Relaxed structures: Fm-3m GeTe(100) on P-6m2 InSe(0001)

5 cells of GeTe(100) on 6 of InSe(0001), with [011] along [11-20]; the film is strained by −0.5% and −4.2% in the plane and +0.1% along its normal. The learned potential PET-MAD placed the film on the substrate, for up to three pairs of terminations. DFT then relaxed up to 6 Å on each side of the interface, with the rest of the substrate held and the rest of the film rigid, and the same atoms of each slab alone.

The interface (40 Ge, 48 In, 48 Se and 40 Te atoms), relaxed in r2SCAN+rVV10:
176
Lattice="4.026 0 0 0 20.9196 0 0 0 69.12" pbc="T T F"
Se 0.005 0.007 7.114
Se 2.018 3.493 7.114
Se 0.005 6.98 7.114
Se 2.018 10.467 7.114
Se 0.005 13.953 7.114
Se 2.018 17.44 7.114
In 0.005 2.331 8.386
In 2.018 5.817 8.386
In 0.005 9.304 8.386
In 2.018 12.79 8.386
In 0.005 16.277 8.386
In 2.018 19.764 8.386
In 0 2.324 11.175
In 2.013 5.811 11.175
In 0 9.298 11.175
In 2.013 12.784 11.175
In 0 16.271 11.175
In 2.013 19.757 11.175
Se 0 0 12.443
Se 2.013 3.487 12.443
Se 0 6.973 12.443
Se 2.013 10.46 12.443
Se 0 13.946 12.443
Se 2.013 17.433 12.443
Se 2.013 1.162 15.565
Se 0 4.649 15.565
Se 2.013 8.135 15.565
Se 0 11.622 15.565
Se 2.013 15.109 15.565
Se 0 18.595 15.565
In 0 0 16.833
In 2.013 3.487 16.833
In 0 6.973 16.833
In 2.013 10.46 16.833
In 0 13.946 16.833
In 2.013 17.433 16.833
In 0 0 19.62
In 2.013 3.487 19.62
In 0 6.973 19.62
In 2.013 10.46 19.62
In 0 13.946 19.62
In 2.013 17.433 19.62
Se 2.013 1.162 20.888
Se 0 4.649 20.888
Se 2.013 8.135 20.888
Se 0 11.622 20.888
Se 2.013 15.109 20.888
Se 0 18.595 20.888
Se 0 0 24.01
Se 2.013 3.487 24.01
Se 0 6.973 24.01
Se 2.013 10.46 24.01
Se 0 13.946 24.01
Se 2.013 17.433 24.01
In 0 2.324 25.278
In 2.013 5.811 25.278
In 0 9.298 25.278
In 2.013 12.784 25.278
In 0 16.271 25.278
In 2.013 19.757 25.278
In 0 2.324 28.066
In 2.013 5.811 28.066
In 0 9.298 28.066
In 2.013 12.784 28.066
In 0 16.271 28.066
In 2.013 19.757 28.066
Se 0 0 29.333
Se 2.013 3.487 29.333
Se 0 6.973 29.333
Se 2.013 10.46 29.333
Se 0 13.946 29.333
Se 2.013 17.433 29.333
Se 2.013 1.162 32.455
Se 0 4.649 32.455
Se 2.013 8.135 32.455
Se 0 11.622 32.455
Se 2.013 15.109 32.455
Se 0 18.595 32.455
In 0 0.006 33.725
In 2.013 3.485 33.703
In 0 6.978 33.707
In 2.013 10.455 33.708
In 0 13.948 33.73
In 2.013 17.433 33.73
In 0 0.022 36.517
In 2.012 3.479 36.468
In 0 6.989 36.477
In 2.012 10.421 36.482
In 4.025 13.935 36.532
In 2.012 17.428 36.532
Se 4.025 4.656 37.703
Se 4.025 11.578 37.746
Se 2.013 1.186 37.791
Se 2.013 8.11 37.774
Se 2.012 15.095 37.819
Se 4.025 18.616 37.785
Te 0.007 0.174 41.131
Te 0.007 8.562 41.137
Te 0.007 16.901 41.138
Te 0.007 4.35 41.231
Te 0.007 12.768 41.182
Ge 2.022 6.639 41.337
Ge 2.022 10.837 41.342
Ge 2.022 19.175 41.331
Ge 2.022 2.428 41.374
Ge 2.022 14.994 41.371
Ge 0.008 0.279 43.977
Ge 0.008 4.467 44.017
Ge 0.008 8.659 43.967
Ge 0.008 12.852 43.999
Ge 0.008 17.018 43.969
Te 2.021 2.254 44.134
Te 2.021 6.452 44.106
Te 2.021 10.639 44.1
Te 2.021 14.824 44.14
Te 2.021 18.996 44.096
Te 0.009 0.188 47.119
Ge 2.022 2.28 47.119
Te 0.009 4.372 47.119
Ge 2.022 6.464 47.119
Te 0.009 8.556 47.119
Ge 2.022 10.648 47.119
Te 0.009 12.74 47.119
Ge 2.022 14.832 47.119
Te 0.009 16.924 47.119
Ge 2.022 19.016 47.119
Ge 0.009 0.188 50.094
Te 2.022 2.28 50.094
Ge 0.009 4.372 50.094
Te 2.022 6.464 50.094
Ge 0.009 8.556 50.094
Te 2.022 10.648 50.094
Ge 0.009 12.74 50.094
Te 2.022 14.832 50.094
Ge 0.009 16.924 50.094
Te 2.022 19.016 50.094
Te 0.009 0.188 53.069
Ge 2.022 2.28 53.069
Te 0.009 4.372 53.069
Ge 2.022 6.464 53.069
Te 0.009 8.556 53.069
Ge 2.022 10.648 53.069
Te 0.009 12.74 53.069
Ge 2.022 14.832 53.069
Te 0.009 16.924 53.069
Ge 2.022 19.016 53.069
Ge 0.009 0.188 56.044
Te 2.022 2.28 56.044
Ge 0.009 4.372 56.044
Te 2.022 6.464 56.044
Ge 0.009 8.556 56.044
Te 2.022 10.648 56.044
Ge 0.009 12.74 56.044
Te 2.022 14.832 56.044
Ge 0.009 16.924 56.044
Te 2.022 19.016 56.044
Te 0.01 0.118 59.035
Te 0.01 4.302 59.035
Te 0.01 8.486 59.035
Te 0.01 12.67 59.035
Te 0.01 16.854 59.035
Ge 2.019 2.352 59.16
Ge 2.019 6.535 59.16
Ge 2.019 10.719 59.16
Ge 2.019 14.903 59.16
Ge 2.019 19.087 59.16
Ge 0.009 0.327 61.816
Ge 0.009 4.511 61.816
Ge 0.009 8.694 61.816
Ge 0.009 12.878 61.816
Ge 0.009 17.062 61.816
Te 2.02 2.174 62.027
Te 2.02 6.358 62.027
Te 2.02 10.542 62.027
Te 2.02 14.726 62.027
Te 2.02 18.91 62.027

The strained slab of Fm-3m GeTe(100) alone (40 Ge and 40 Te atoms), relaxed in r2SCAN+rVV10:
80
Lattice="4.026 0 0 0 20.9196 0 0 0 34.56" pbc="T T F"
Te 0.005 0.192 6.828
Te 0.005 4.376 6.828
Te 0.005 8.559 6.827
Te 0.005 12.744 6.827
Te 0.005 16.928 6.828
Ge 2.019 2.455 7.082
Ge 2.019 6.639 7.082
Ge 2.019 10.822 7.082
Ge 2.019 15.007 7.083
Ge 2.019 19.191 7.083
Ge 0.009 0.298 9.675
Ge 0.009 4.483 9.674
Ge 0.009 8.667 9.674
Ge 0.009 12.851 9.674
Ge 0.009 17.035 9.675
Te 2.023 2.287 9.83
Te 2.023 6.471 9.83
Te 2.023 10.655 9.83
Te 2.023 14.839 9.83
Te 2.023 19.023 9.83
Te 0.009 0.221 12.821
Ge 2.022 2.313 12.821
Te 0.009 4.405 12.821
Ge 2.022 6.497 12.821
Te 0.009 8.589 12.821
Ge 2.022 10.681 12.821
Te 0.009 12.773 12.821
Ge 2.022 14.865 12.821
Te 0.009 16.956 12.821
Ge 2.022 19.049 12.821
Ge 0.009 0.221 15.796
Te 2.022 2.313 15.796
Ge 0.009 4.405 15.796
Te 2.022 6.497 15.796
Ge 0.009 8.589 15.796
Te 2.022 10.681 15.796
Ge 0.009 12.773 15.796
Te 2.022 14.865 15.796
Ge 0.009 16.956 15.796
Te 2.022 19.049 15.796
Te 0.009 0.221 18.771
Ge 2.022 2.313 18.771
Te 0.009 4.405 18.771
Ge 2.022 6.497 18.771
Te 0.009 8.589 18.771
Ge 2.022 10.681 18.771
Te 0.009 12.773 18.771
Ge 2.022 14.865 18.771
Te 0.009 16.956 18.771
Ge 2.022 19.049 18.771
Ge 0.009 0.221 21.746
Te 2.022 2.313 21.746
Ge 0.009 4.405 21.746
Te 2.022 6.497 21.746
Ge 0.009 8.589 21.746
Te 2.022 10.681 21.746
Ge 0.009 12.773 21.746
Te 2.022 14.865 21.746
Ge 0.009 16.956 21.746
Te 2.022 19.049 21.746
Te 0.01 0.151 24.736
Te 0.01 4.335 24.736
Te 0.01 8.519 24.736
Te 0.01 12.703 24.736
Te 0.01 16.887 24.736
Ge 2.019 2.384 24.862
Ge 2.019 6.568 24.862
Ge 2.019 10.752 24.862
Ge 2.019 14.936 24.862
Ge 2.019 19.12 24.862
Ge 0.009 0.359 27.517
Ge 0.009 4.543 27.517
Ge 0.009 8.727 27.517
Ge 0.009 12.911 27.517
Ge 0.009 17.095 27.517
Te 2.019 2.207 27.728
Te 2.019 6.391 27.728
Te 2.019 10.574 27.728
Te 2.019 14.758 27.728
Te 2.019 18.942 27.728
